Relaxed point defects in Sr5Bi3N (I4/mcm)

Each is one defect in a periodic cell, named by the atoms that it adds and removes. Nearby atoms may have rearranged, and its site needn't be the most stable one. Unless it was free, the lattice is the bulk crystal's, which may come from another functional.

Rb in place of one Sr atom (Bi18N6RbSr29, charge -1), relaxed in r2SCAN+rVV10:
54
Lattice="4.2926 4.2926 8.1658 -8.5851 8.5851 0 -12.8777 -4.2926 8.1658" pbc="T T T"
Sr -5.611 1.307 2.614
Sr -1.272 2.957 2.597
Sr -7.305 5.608 2.609
Sr -11.578 7.284 2.602
N -4.304 -0.011 4.071
Bi -12.872 4.302 4.122
N -8.583 4.279 4.074
Bi -4.293 4.287 4.068
N -0.005 4.274 4.079
Bi -8.59 8.577 4.206
Sr -5.61 -1.303 5.546
Sr -11.545 1.312 5.541
Sr -3.01 1.31 5.53
Sr -7.28 2.97 5.531
Sr -9.887 5.583 5.534
Sr -1.32 5.585 5.534
Sr -5.582 7.26 5.524
Sr 1.331 3.013 5.552
Sr -8.594 8.576 7.998
Bi -11.743 -0.978 8.148
Sr -12.871 4.286 8.135
Rb -12.874 -4.291 8.168
Bi -14.001 1.126 8.173
Bi -5.383 1.102 8.164
Bi -18.134 3.188 8.168
Bi -9.664 3.19 8.162
Bi -1.138 3.159 8.165
Sr -4.294 4.297 8.191
Bi -16.026 5.424 8.162
Bi -7.501 5.394 8.166
Bi 0.971 5.394 8.163
Bi -11.783 7.482 8.164
Bi -3.164 7.457 8.153
Bi -5.421 9.562 8.179
Sr -8.572 0.006 8.331
Sr -11.585 1.322 10.803
Sr -15.845 2.998 10.793
Sr -7.276 3.002 10.791
Sr -18.493 5.57 10.775
Sr -9.885 5.613 10.796
Sr -14.156 7.272 10.803
Sr -5.62 7.268 10.785
Sr -11.554 9.89 10.778
Bi -8.576 0.008 12.119
N -17.161 4.308 12.249
Bi -4.293 4.281 12.203
Bi -12.87 4.294 12.265
N -8.582 4.302 12.253
N -12.858 8.598 12.255
Sr -5.589 1.299 13.723
Sr -9.856 2.975 13.722
Sr -15.894 5.631 13.724
Sr -11.553 7.277 13.71
Sr -12.874 4.291 16.319

Rb in place of one Sr atom (Bi18N6RbSr29, charge +1), loosely relaxed in r2SCAN+rVV10:
54
Lattice="4.2926 4.2926 8.1658 -8.5851 8.5851 0 -12.8777 -4.2926 8.1658" pbc="T T T"
Rb -8.454 8.554 0.446
Sr -1.663 3.004 2.233
Sr -5.528 1.333 2.598
Sr -7.092 5.521 2.581
Sr -11.516 7.293 2.632
N -4.194 0.057 4.073
N -8.341 4.217 4.088
Bi -4.164 4.412 4.106
Bi -8.393 8.486 4.391
Sr -11.594 1.115 5.365
Sr -1.056 5.264 5.436
Sr -5.53 -1.288 5.474
Sr -9.701 5.511 5.517
Sr -2.842 1.283 5.589
Sr -7.116 2.856 5.582
Sr -5.722 6.914 5.865
Sr 1.735 2.83 6.198
Sr -12.763 4.243 7.608
Bi -11.73 -0.981 7.995
Bi -13.966 1.152 8.032
Bi -9.626 3.052 8.059
Bi -15.915 5.316 8.144
Bi -3.025 7.313 8.057
Bi -11.727 7.371 8.121
Sr -8.512 -0.149 8.169
Bi -5.333 0.991 8.154
Bi -1.071 3.013 8.205
Bi 1.044 5.399 8.201
Bi -5.234 9.419 8.212
Bi -18.053 3.139 8.273
Bi -7.412 5.231 8.282
Sr -8.544 8.443 8.342
Sr -4.183 4.148 8.456
Sr -15.587 2.808 10.524
Sr -11.478 1.548 10.616
Sr -9.956 5.418 10.747
Sr -14.094 7.117 10.721
Sr -7.285 2.783 10.762
Sr -5.412 7.21 10.831
Sr -11.53 9.741 10.769
Sr -10.929 -1.999 11.03
N -12.85 -0.316 11.614
Bi -8.386 -0.201 12.207
N -8.696 4.04 12.18
Bi -4.24 4.186 12.174
N -12.83 8.431 12.238
Bi -8.477 8.502 12.171
Bi -13.007 4.158 12.384
N -11.895 -0.165 12.548
Sr -5.497 1.197 13.707
Sr -9.851 2.689 13.749
Sr -11.491 7.182 13.692
Sr -15.624 5.872 14.034
Sr -12.811 4.211 15.976

Rb in place of one Sr atom (Bi18N6RbSr29, charge +3), loosely relaxed in r2SCAN+rVV10:
54
Lattice="4.2926 4.2926 8.1658 -8.5851 8.5851 0 -12.8777 -4.2926 8.1658" pbc="T T T"
Sr -1.506 2.695 2.209
Sr -7.125 5.838 2.429
Sr -5.547 1.415 2.567
Sr -11.511 7.377 2.615
Bi -8.517 8.639 3.843
N -4.141 0.252 4.039
Bi -3.871 4.247 3.953
Bi -12.771 4.36 4.127
N -4.27 8.331 4.069
Bi -8.521 0.054 4.166
N -8.104 4.538 4.152
N -1.708 3.683 4.458
Sr -11.617 1.212 5.421
Sr 0.712 2.998 5.385
Sr -5.432 -1.108 5.508
Sr -2.726 1.444 5.596
Sr -9.6 5.779 5.573
Sr -5.703 7.19 5.597
Sr -6.999 3.092 5.683
Sr -1.654 5.761 5.831
Sr -12.791 4.31 7.692
Sr -8.572 0.023 7.903
Bi -9.574 3.278 8.04
Bi 0.999 5.298 7.969
Bi -11.784 -1.153 8.12
Bi -13.941 1.057 8.095
Bi -18.187 3.244 8.124
Bi -15.985 5.432 8.131
Bi -5.318 1.127 8.212
Bi -11.724 7.511 8.186
Bi -5.431 9.642 8.186
Bi -1.156 3.148 8.313
Bi -7.399 5.449 8.27
Bi -3.224 7.506 8.284
Sr -8.544 8.569 8.7
Sr -4.313 4.308 8.781
Rb -11.431 1.519 10.654
Sr -15.658 3.048 10.65
Sr -7.37 2.839 10.775
Sr -18.387 5.514 10.788
Sr -9.995 5.497 10.778
Sr -14.208 7.207 10.787
Sr -11.575 9.863 10.882
Sr -5.335 7.472 11.037
N -8.672 4.175 12.196
N -12.919 8.544 12.257
Bi -8.675 -0.17 12.412
Bi -12.951 4.274 12.505
Sr -5.609 1.28 13.722
Sr -9.954 2.9 13.691
Sr -15.945 5.472 13.742
Sr -11.57 7.267 13.708
Sr -8.617 -0.082 15.987
Sr -12.854 4.332 16.068

Rb in place of one Sr atom (Bi18N6RbSr29, atomic moments summing to 0.7 μB), relaxed in r2SCAN+rVV10:
54
Lattice="4.2926 4.2926 8.1658 -8.5851 8.5851 0 -12.8777 -4.2926 8.1658" pbc="T T T"
Sr -1.458 2.887 2.413
Sr -7.221 5.669 2.556
Sr -11.495 7.336 2.602
Sr -5.538 1.364 2.65
Bi -8.561 8.65 3.959
Bi -8.553 0.053 4.115
N -4.175 0.074 4.08
Bi -4.305 4.329 4.053
N -8.531 4.431 4.092
N -4.386 8.583 4.069
N -0.338 3.732 4.318
Sr -5.472 -1.27 5.519
Sr -11.619 1.354 5.513
Sr -2.84 1.416 5.528
Sr -7.223 3.1 5.542
Sr -1.404 5.409 5.534
Sr -5.678 7.258 5.534
Sr -9.888 5.697 5.553
Sr 1.34 2.758 5.678
Sr -8.595 0.038 7.899
Bi -11.806 -1.107 8.073
Bi -14.023 1.081 8.118
Bi -18.208 3.226 8.139
Bi -9.647 3.249 8.141
Bi 1.061 5.36 8.065
Bi -5.385 1.111 8.168
Bi -16.024 5.43 8.164
Bi -7.468 5.424 8.182
Bi -11.787 7.484 8.169
Bi -3.19 7.458 8.169
Bi -5.383 9.645 8.199
Bi -1.109 3.188 8.253
Sr -4.306 4.299 8.333
Sr -12.866 4.249 8.492
Sr -8.593 8.572 8.502
Sr -18.481 5.649 10.74
Rb -11.467 1.262 10.803
Sr -3.008 1.345 10.799
Sr -15.954 2.98 10.789
Sr -7.294 2.952 10.804
Sr -9.895 5.599 10.783
Sr -14.227 7.325 10.836
Sr -5.531 7.342 10.847
Bi -8.56 8.622 12.135
N -8.591 4.301 12.22
Bi -12.96 4.277 12.297
N -12.861 8.623 12.252
Bi -8.546 -0.063 12.454
Sr -9.894 2.972 13.646
Sr -5.568 1.322 13.727
Sr -15.921 5.539 13.704
Sr -11.514 7.342 13.693
Sr -12.909 4.295 16.003
Sr -8.55 -0.014 16.125

Rb in place of one Sr atom (Bi18N6RbSr29, charge +2, atomic moments summing to 0.7 μB), loosely relaxed in r2SCAN+rVV10:
54
Lattice="4.2926 4.2926 8.1658 -8.5851 8.5851 0 -12.8777 -4.2926 8.1658" pbc="T T T"
Sr -1.452 2.717 2.213
Sr -7.136 5.836 2.436
Sr -5.558 1.42 2.573
Sr -11.507 7.384 2.637
Bi -8.519 8.639 3.884
N -4.156 0.256 4.047
Bi -3.881 4.255 3.978
Bi -8.516 0.046 4.142
Bi -12.768 4.359 4.116
N -8.108 4.516 4.145
N -4.275 8.343 4.067
N -1.694 3.696 4.458
Sr -11.629 1.189 5.434
Sr 0.706 2.998 5.401
Sr -5.437 -1.125 5.498
Sr -2.754 1.473 5.597
Sr -9.59 5.771 5.558
Sr -5.706 7.203 5.599
Sr -6.992 3.083 5.67
Sr -1.634 5.769 5.827
Sr -12.794 4.293 7.704
Sr -8.592 0.009 7.906
Bi -9.566 3.276 8.046
Bi 1.006 5.312 7.984
Bi -11.765 -1.158 8.13
Bi -13.95 1.083 8.1
Bi -18.193 3.253 8.139
Bi -15.992 5.428 8.136
Bi -5.334 1.107 8.205
Bi -11.719 7.491 8.171
Bi -5.428 9.654 8.186
Bi -1.147 3.154 8.333
Bi -7.395 5.449 8.268
Bi -3.223 7.504 8.28
Sr -8.545 8.57 8.682
Sr -4.31 4.298 8.761
Rb -11.433 1.501 10.655
Sr -15.666 3.028 10.655
Sr -7.371 2.839 10.768
Sr -18.4 5.522 10.772
Sr -9.99 5.502 10.775
Sr -14.208 7.214 10.791
Sr -11.58 9.851 10.876
Sr -5.334 7.461 11.037
N -8.668 4.172 12.182
N -12.909 8.538 12.251
Bi -8.704 -0.172 12.408
Bi -12.956 4.268 12.491
Sr -5.609 1.266 13.714
Sr -9.927 2.919 13.707
Sr -15.939 5.482 13.731
Sr -11.586 7.261 13.715
Sr -8.603 -0.057 15.974
Sr -12.846 4.351 16.052

One N vacancy (Bi18N5Sr30, charge +1, atomic moments summing to 1 μB), loosely relaxed in r2SCAN+rVV10:
53
Lattice="4.2926 4.2926 8.1658 -8.5851 8.5851 0 -12.8777 -4.2926 8.1658" pbc="T T T"
Sr -1.473 2.801 2.318
Sr -5.533 1.333 2.546
Sr -7.193 5.68 2.525
Sr -11.545 7.336 2.539
N -4.226 0.06 4.031
Bi -4.113 4.315 3.965
Bi -8.564 8.763 3.977
N -8.434 4.44 4.1
N -4.288 8.591 4.12
Sr -5.539 -1.261 5.459
Sr -11.643 1.237 5.458
Sr -7.121 3.105 5.531
Sr -9.77 5.752 5.529
Sr -2.963 1.333 5.588
Sr -5.599 7.274 5.592
Sr 1.395 2.761 5.88
Sr -1.552 5.71 5.883
Sr -8.565 -0.007 7.729
Sr -12.883 4.311 7.727
Bi -1.215 3.075 8.142
Bi -9.661 3.217 8.062
Bi -16.067 5.396 8.111
Bi 1.137 5.452 8.07
Sr -17.15 0.013 8.155
Bi -5.428 1.064 8.172
Bi -18.261 3.204 8.159
Bi -7.467 5.41 8.213
Bi -11.815 7.443 8.166
Bi -5.487 9.731 8.234
Bi -11.723 -1.039 8.251
Bi -13.911 1.162 8.276
Bi -3.147 7.418 8.257
Sr -8.626 8.576 8.528
Sr -4.306 4.257 8.56
Sr -11.301 1.574 10.559
Sr -14.29 7.166 10.735
Sr -7.357 2.888 10.783
Sr -15.84 3.035 10.782
Sr -9.986 5.528 10.777
Sr -18.433 5.632 10.787
Sr -11.659 9.798 10.803
Sr -5.493 7.39 10.868
N -8.689 4.196 12.221
N -12.992 8.461 12.224
Bi -4.309 4.287 12.255
Bi -8.584 8.569 12.253
Bi -8.765 -0.028 12.4
Bi -12.907 4.104 12.388
Sr -5.661 1.221 13.692
Sr -11.653 7.199 13.693
Sr -9.917 2.962 13.826
Sr -15.892 5.572 13.811
Sr -8.574 0.012 16.31

One N vacancy (Bi18N5Sr30, charge -1), relaxed in r2SCAN+rVV10:
53
Lattice="4.2926 4.2926 8.1658 -8.5851 8.5851 0 -12.8777 -4.2926 8.1658" pbc="T T T"
Sr -8.576 8.593 0.037
Sr -1.393 2.876 2.36
Sr -5.512 1.295 2.462
Sr -7.213 5.644 2.494
Sr -11.586 7.354 2.464
N -4.263 0.033 4.025
Bi -4.12 4.329 4.017
Bi -8.556 8.756 3.999
N -8.468 4.407 4.068
N -4.274 8.61 4.137
Sr -5.555 -1.276 5.449
Sr -11.622 1.251 5.454
Sr -7.145 3.079 5.496
Sr -9.787 5.733 5.494
Sr -2.986 1.313 5.574
Sr -5.574 7.303 5.638
Sr 1.305 2.873 5.976
Sr -1.44 5.626 5.981
Sr -8.566 -0.013 7.743
Sr -12.885 4.308 7.716
Bi -9.686 3.194 8.067
Bi -16.045 5.407 8.138
Bi 1.286 5.606 8.139
Bi -11.697 -1.031 8.241
Sr -17.135 0.02 8.179
Bi -5.454 1.054 8.158
Bi -1.363 2.921 8.156
Bi -18.271 3.199 8.178
Bi -7.465 5.411 8.183
Bi -11.822 7.412 8.162
Bi -5.573 9.809 8.205
Bi -13.909 1.188 8.265
Bi -3.052 7.348 8.251
Sr -4.309 4.26 8.482
Sr -8.635 8.568 8.462
Sr -11.322 1.552 10.57
Sr -14.29 7.165 10.746
Sr -7.347 2.895 10.762
Sr -15.832 3.034 10.819
Sr -9.973 5.528 10.76
Sr -18.435 5.645 10.818
Sr -5.491 7.391 10.763
Sr -11.662 9.806 10.758
N -8.664 4.214 12.209
Bi -4.322 4.275 12.249
N -12.985 8.476 12.22
Bi -8.598 8.556 12.249
Bi -8.754 -0.018 12.401
Bi -12.896 4.113 12.397
Sr -5.656 1.22 13.705
Sr -11.66 7.21 13.698
Sr -9.893 2.977 13.839
Sr -15.911 5.566 13.877

One N vacancy (Bi18N5Sr30, atomic moments summing to 0.8 μB), loosely relaxed in r2SCAN+rVV10:
53
Lattice="4.2926 4.2926 8.1658 -8.5851 8.5851 0 -12.8777 -4.2926 8.1658" pbc="T T T"
Sr -1.397 2.873 2.396
Sr -5.529 1.322 2.52
Sr -7.219 5.653 2.51
Sr -11.562 7.337 2.519
N -4.243 0.048 4.031
Bi -4.158 4.317 3.974
Bi -8.563 8.716 3.982
N -8.465 4.41 4.083
N -4.289 8.591 4.112
Sr -5.553 -1.275 5.454
Sr -11.636 1.236 5.454
Sr -7.149 3.081 5.515
Sr -9.792 5.72 5.521
Sr -2.97 1.333 5.569
Sr -5.596 7.272 5.589
Sr 1.336 2.835 5.82
Sr -1.459 5.648 5.825
Sr -8.57 -0.018 7.748
Sr -12.887 4.301 7.748
Bi -1.247 3.055 8.135
Bi -9.697 3.183 8.105
Bi -16.062 5.388 8.123
Bi 1.194 5.483 8.118
Bi -11.721 -1.046 8.221
Sr -17.147 0.005 8.159
Bi -5.441 1.059 8.161
Bi -13.917 1.152 8.235
Bi -18.257 3.201 8.153
Bi -7.477 5.395 8.204
Bi -11.818 7.436 8.154
Bi -3.115 7.383 8.212
Bi -5.513 9.755 8.18
Sr -4.306 4.254 8.507
Sr -8.625 8.574 8.477
Sr -11.39 1.483 10.625
Sr -14.282 7.172 10.746
Sr -7.353 2.88 10.779
Sr -15.837 3.016 10.792
Sr -9.99 5.524 10.773
Sr -18.442 5.632 10.795
Sr -5.501 7.384 10.804
Sr -11.649 9.809 10.775
N -8.683 4.198 12.215
Bi -4.314 4.276 12.245
N -12.972 8.478 12.217
Bi -8.587 8.559 12.243
Bi -8.716 -0.03 12.373
Bi -12.909 4.148 12.363
Sr -5.647 1.227 13.689
Sr -11.644 7.205 13.685
Sr -9.928 2.948 13.799
Sr -15.895 5.569 13.804
Sr -8.575 0.011 16.309

One N vacancy (Bi18N5Sr30, charge +2, atomic moments summing to 0.3 μB), loosely relaxed in r2SCAN+rVV10:
53
Lattice="4.2926 4.2926 8.1658 -8.5851 8.5851 0 -12.8777 -4.2926 8.1658" pbc="T T T"
Sr -1.447 2.819 2.34
Sr -7.184 5.698 2.546
Sr -5.548 1.343 2.571
Sr -11.544 7.322 2.572
Bi -4.133 4.309 3.928
N -4.224 0.067 4.029
Bi -8.564 8.742 3.964
N -8.424 4.445 4.109
N -4.299 8.585 4.106
Sr -11.657 1.221 5.446
Sr -5.547 -1.261 5.452
Sr -7.116 3.108 5.542
Sr -9.762 5.753 5.542
Sr -5.624 7.241 5.539
Sr -2.961 1.341 5.574
Sr 1.411 2.723 5.804
Sr -1.574 5.711 5.798
Sr -8.569 -0.01 7.709
Sr -12.882 4.306 7.71
Bi -1.188 3.129 8.115
Bi -18.255 3.208 8.146
Bi -9.663 3.212 8.065
Bi -16.071 5.383 8.097
Bi 1.111 5.391 8.074
Bi -11.727 -1.04 8.241
Bi -5.427 1.061 8.162
Bi -7.47 5.4 8.221
Bi -11.813 7.454 8.154
Bi -3.229 7.454 8.225
Bi -5.404 9.667 8.227
Bi -13.91 1.143 8.255
Sr -4.33 4.237 8.589
Sr -8.631 8.547 8.553
Sr -11.319 1.55 10.575
Sr -14.295 7.162 10.72
Sr -7.369 2.867 10.782
Sr -15.839 3.029 10.758
Sr -10.001 5.515 10.774
Sr -18.431 5.626 10.768
Sr -11.665 9.785 10.809
Sr -5.499 7.379 10.912
N -8.705 4.177 12.215
Bi -4.306 4.284 12.243
N -13 8.449 12.216
Bi -8.587 8.569 12.236
Bi -8.763 -0.036 12.402
Bi -12.914 4.103 12.391
Sr -5.66 1.217 13.681
Sr -11.655 7.191 13.681
Sr -9.928 2.949 13.813
Sr -15.875 5.584 13.75
Sr -8.55 0.025 16.272
Sr -12.854 4.323 16.301

One N vacancy (Bi36N11Sr60, charge +3), relaxed in r2SCAN+rVV10:
107
Lattice="4.2926 -12.8777 -8.1658 4.2926 12.8777 -8.1658 12.8777 -4.2926 8.1658" pbc="T T T"
Bi 8.58 0.206 -12.307
N 8.592 -4.106 -12.242
N 12.824 0.061 -12.233
Sr 9.938 -5.461 -10.856
Sr 15.816 -3.018 -10.817
Sr 7.308 -2.815 -10.762
Sr 11.55 -1.309 -10.796
Sr 10.125 2.696 -10.506
Sr 6.982 5.84 -10.497
Sr 8.608 -8.595 -8.565
Bi 7.506 -5.362 -8.285
Bi 18.23 -3.214 -8.251
Bi 9.653 5.36 -8.277
Bi 11.765 -7.485 -8.199
Bi 5.389 -1.1 -8.16
Bi 13.978 -1.106 -8.188
Bi 7.474 3.182 -8.232
Bi 5.395 -9.651 -8.077
Bi 16.057 -5.397 -8.142
Bi 9.686 -3.18 -8.142
Bi 11.806 1.064 -8.072
Bi 5.354 7.515 -8.054
Sr 12.869 -4.295 -8.049
Sr 12.904 4.325 -7.952
Sr 8.615 8.609 -7.925
Sr 8.583 -0.023 -7.787
Sr 4.258 4.277 -7.785
Sr 5.88 -7.011 -5.813
Sr 19.897 -1.549 -5.84
Sr 7.28 -11.539 -5.612
Sr 11.459 -9.903 -5.589
Sr 9.871 -5.66 -5.562
Sr 18.488 -5.576 -5.552
Sr 7.211 -3.053 -5.552
Sr 15.868 -2.935 -5.552
Sr 2.956 -1.415 -5.566
Sr 14.313 1.298 -5.567
Sr 11.591 7.288 -5.566
Sr 5.586 10.033 -5.589
Sr 14.093 -7.287 -5.516
Sr 11.699 -1.311 -5.466
Sr 5.576 1.21 -5.49
Sr 9.932 3.012 -5.545
Sr 7.316 5.596 -5.541
Sr 2.964 7.408 -5.457
Bi 12.912 4.28 -4.172
Bi 8.579 8.617 -4.2
N 12.719 -8.577 -4.106
N 8.518 -4.378 -4.118
Bi 12.874 -4.292 -4.068
N 17.218 -4.217 -4.105
N 4.295 -0.155 -4.086
Bi 8.62 -0.024 -4.118
N 13.048 0.008 -4.061
Bi 17.364 0.005 -4.117
N 17.228 4.243 -4.05
Bi 4.291 4.295 -4.082
N 8.637 4.316 -4.104
N 12.864 8.573 -4.083
Bi 12.845 -12.869 -4.003
Bi 8.384 -8.591 -4.033
Bi 17.134 -8.556 -4.037
Bi 4.286 -4.499 -4.04
Sr 18.427 -11.591 -2.659
Sr 14.074 -9.857 -2.671
Sr 15.878 -5.525 -2.671
Sr 9.847 -3.035 -2.684
Sr 3.005 1.202 -2.663
Sr 7.354 2.984 -2.664
Sr 15.83 -14.195 -2.594
Sr 9.852 -11.522 -2.609
Sr 11.461 -7.27 -2.605
Sr 7.262 -5.623 -2.551
Sr 18.495 -2.954 -2.567
Sr 5.612 -1.418 -2.597
Sr 14.316 -1.286 -2.563
Sr 11.676 1.319 -2.648
Sr 15.857 2.963 -2.613
Sr 9.929 5.637 -2.637
Sr 14.145 7.238 -2.639
Sr 12.855 -12.847 -0.261
Sr 17.136 -8.561 -0.345
Sr 12.869 -4.28 -0.165
Sr 8.608 0 -0.104
Bi 5.405 1.091 -0.052
Bi 11.777 -9.659 0.001
Bi 13.954 -7.472 -0.037
Bi 9.698 -5.359 0.015
Bi 7.51 -3.182 0.008
Bi 16.075 -3.221 0.047
Bi 3.218 -1.095 -0.008
Bi 11.793 -1.089 -0.009
Bi 13.984 1.105 0.041
Bi 9.668 3.216 -0.006
Bi 16.047 5.387 -0.013
Bi 16.09 -11.78 0.097
Sr 12.858 4.283 0.103
Sr 14.206 -9.89 2.57
Sr 5.603 -1.231 2.647
Sr 11.52 1.283 2.638
Sr 11.639 -7.271 2.665
Sr 9.902 -2.979 2.655
Sr 14.103 -1.363 2.652
N 12.821 -0.029 4.1
Bi 12.877 -4.318 4.202
Sr 14.224 -7.32 5.581
Sr 12.895 -4.305 7.928

One Bi vacancy (Bi17N6Sr30, charge +1), loosely relaxed in r2SCAN+rVV10:
53
Lattice="4.2926 4.2926 8.1658 -8.5851 8.5851 0 -12.8777 -4.2926 8.1658" pbc="T T T"
Sr -1.404 2.921 2.509
Sr -7.172 5.69 2.543
Sr -11.413 7.287 2.58
Sr -5.452 1.31 2.664
N -4.523 8.535 4.046
N -4.042 0.023 4.098
Bi -8.52 0.068 4.096
N -0.038 4.059 4.064
Bi -4.287 4.29 4.078
N -8.54 4.542 4.102
Sr -11.601 1.326 5.522
Sr -7.247 3.138 5.543
Sr -1.314 5.461 5.515
Sr -14.03 7.284 5.511
Sr -2.916 1.408 5.648
Sr 1.285 2.833 5.564
Sr -9.945 5.661 5.639
Sr -5.682 7.176 5.606
Sr -8.563 0.021 7.904
Bi -11.787 -1.111 8.129
Bi -18.282 3.216 8.119
Bi 1.114 5.354 8.134
Bi -5.4 9.658 8.135
Bi -13.994 1.097 8.16
Bi -5.387 1.125 8.166
Bi -9.696 3.183 8.165
Bi -1.076 3.176 8.205
Bi -16.034 5.412 8.152
Bi -7.49 5.396 8.221
Bi -11.774 7.498 8.179
Bi -3.174 7.477 8.163
Sr -12.886 4.271 8.406
Sr -4.276 4.319 8.441
Sr -8.581 8.566 8.589
Sr -18.53 5.646 10.678
Sr -11.586 1.153 10.807
Sr -3.004 1.335 10.796
Sr -16.004 2.947 10.773
Sr -7.309 2.951 10.802
Sr -9.916 5.562 10.792
Sr -14.211 7.312 10.802
Sr -5.501 7.387 10.853
Bi -12.934 4.23 12.229
N -8.601 4.285 12.245
N -12.868 8.602 12.243
Bi -8.557 8.597 12.172
Bi -8.603 -0.028 12.309
Sr -15.966 5.504 13.629
Sr -5.558 1.334 13.698
Sr -9.913 2.998 13.69
Sr -11.542 7.306 13.691
Sr -8.576 -0.015 15.895
Sr -12.898 4.286 16.077

One Bi vacancy (Bi17N6Sr30, charge +3), loosely relaxed in r2SCAN+rVV10:
53
Lattice="4.2926 4.2926 8.1658 -8.5851 8.5851 0 -12.8777 -4.2926 8.1658" pbc="T T T"
Sr -1.521 2.978 2.435
Sr -7.039 5.653 2.482
Sr -11.429 7.207 2.545
Sr -5.371 1.311 2.678
N -4.727 8.508 4.025
N -3.883 0.042 4.101
Bi -8.473 0.119 4.102
N -0.044 3.88 4.064
Bi -4.283 4.284 4.077
N -8.502 4.73 4.129
Sr -11.631 1.326 5.518
Sr -1.311 5.372 5.479
Sr -13.948 7.315 5.509
Sr 1.378 2.833 5.614
Sr -7.242 3.224 5.551
Sr -2.974 1.522 5.724
Sr -10.036 5.617 5.723
Sr -5.643 7.04 5.677
Sr -8.555 0.036 7.826
Bi -11.817 -1.129 8.114
Bi -14.013 1.091 8.148
Bi -18.28 3.223 8.082
Bi 1.138 5.329 8.103
Bi -16.068 5.406 8.149
Bi -5.382 1.138 8.184
Bi -9.696 3.195 8.171
Bi -1.04 3.152 8.225
Bi -11.756 7.521 8.202
Bi -3.183 7.476 8.158
Bi -5.378 9.675 8.167
Bi -7.509 5.404 8.25
Sr -12.914 4.258 8.491
Sr -4.278 4.329 8.593
Sr -8.572 8.537 8.749
Sr -18.491 5.752 10.595
Sr -11.623 1.067 10.816
Sr -16.093 2.948 10.785
Sr -7.333 2.938 10.797
Sr -9.94 5.552 10.808
Sr -14.207 7.336 10.805
Sr -11.584 9.927 10.818
Sr -5.452 7.49 10.914
Bi -12.999 4.181 12.223
N -8.614 4.277 12.241
N -12.864 8.613 12.247
Bi -8.555 8.598 12.205
Bi -8.607 -0.03 12.283
Sr -16.076 5.455 13.573
Sr -5.548 1.358 13.68
Sr -9.926 2.996 13.672
Sr -11.53 7.323 13.69
Sr -8.55 -0.015 15.744
Sr -12.914 4.276 15.912

One Bi vacancy (Bi17N6Sr30, charge -1), relaxed in r2SCAN+rVV10:
53
Lattice="4.2926 4.2926 8.1658 -8.5851 8.5851 0 -12.8777 -4.2926 8.1658" pbc="T T T"
Sr -11.52 7.321 2.404
Sr -5.408 1.273 2.512
Sr -1.382 2.974 2.522
Sr -7.191 5.645 2.548
N -4.071 0.005 4.034
Bi -8.538 0.052 4.075
N -0.007 4.088 4.125
Bi -4.291 4.296 4.104
N -8.562 4.491 4.092
N -4.481 8.556 4.069
Sr -11.6 1.344 5.52
Sr -7.249 3.094 5.511
Sr -14.04 7.274 5.452
Sr -9.974 5.649 5.592
Sr -5.634 7.197 5.636
Sr -2.968 1.376 5.652
Sr -1.269 5.422 5.653
Sr 1.253 2.95 5.756
Sr -8.57 0.011 7.905
Bi 1.364 5.63 8.132
Bi -5.396 9.669 8.149
Bi -11.723 -1.048 8.152
Bi -5.45 1.054 8.152
Bi -13.925 1.156 8.174
Bi -1.313 2.923 8.203
Bi -18.273 3.212 8.159
Bi -9.706 3.172 8.159
Bi -16.051 5.401 8.16
Bi -7.489 5.41 8.171
Bi -11.847 7.415 8.158
Bi -3.153 7.483 8.17
Sr -12.891 4.271 8.403
Sr -4.261 4.256 8.361
Sr -8.645 8.568 8.547
Sr -18.532 5.67 10.743
Sr -11.599 9.887 10.738
Sr -15.971 2.942 10.822
Sr -7.309 2.958 10.781
Sr -9.91 5.567 10.784
Sr -14.229 7.302 10.796
Sr -5.529 7.365 10.814
Sr -11.569 1.167 10.858
Bi -12.922 4.244 12.236
N -8.586 4.294 12.233
N -12.882 8.582 12.243
Bi -8.567 8.586 12.153
Bi -8.589 -0.019 12.331
Sr -5.56 1.326 13.694
Sr -9.892 3.01 13.736
Sr -15.941 5.528 13.667
Sr -11.533 7.306 13.683
Sr -8.574 0.056 15.932
Sr -12.831 4.286 16.123

One Bi vacancy (Bi17N6Sr30, atomic moments summing to 0.5 μB), loosely relaxed in r2SCAN+rVV10:
53
Lattice="4.2926 4.2926 8.1658 -8.5851 8.5851 0 -12.8777 -4.2926 8.1658" pbc="T T T"
Sr -1.39 2.96 2.511
Sr -7.187 5.648 2.535
Sr -11.474 7.292 2.486
Sr -5.433 1.304 2.605
N -4.058 0.006 4.063
Bi -8.529 0.055 4.083
N -0.016 4.074 4.098
Bi -4.29 4.293 4.095
N -8.558 4.508 4.091
N -4.496 8.551 4.059
Sr -11.605 1.344 5.523
Sr -7.245 3.116 5.516
Sr -14.037 7.274 5.476
Sr -1.307 5.448 5.561
Sr -9.968 5.646 5.607
Sr -5.641 7.193 5.626
Sr -2.951 1.387 5.652
Sr 1.28 2.891 5.662
Sr -8.567 0.016 7.893
Bi -11.745 -1.072 8.145
Bi -18.273 3.218 8.146
Bi 1.238 5.491 8.135
Bi -5.402 9.665 8.139
Bi -13.951 1.134 8.168
Bi -5.423 1.081 8.159
Bi -1.198 3.055 8.204
Bi -9.691 3.186 8.157
Bi -16.046 5.405 8.159
Bi -7.498 5.392 8.19
Bi -11.816 7.449 8.164
Bi -3.164 7.477 8.169
Sr -12.885 4.271 8.418
Sr -4.279 4.284 8.37
Sr -8.617 8.565 8.557
Sr -18.521 5.666 10.713
Sr -11.575 1.163 10.842
Sr -15.984 2.94 10.809
Sr -7.311 2.947 10.797
Sr -9.908 5.567 10.791
Sr -14.225 7.311 10.799
Sr -5.518 7.374 10.822
Sr -11.599 9.9 10.762
Bi -8.562 8.591 12.148
Bi -12.924 4.24 12.24
N -8.589 4.292 12.241
N -12.88 8.592 12.246
Bi -8.596 -0.023 12.334
Sr -5.562 1.329 13.701
Sr -9.896 3.008 13.723
Sr -15.954 5.517 13.658
Sr -11.53 7.31 13.684
Sr -8.572 0.025 15.926
Sr -12.859 4.291 16.117
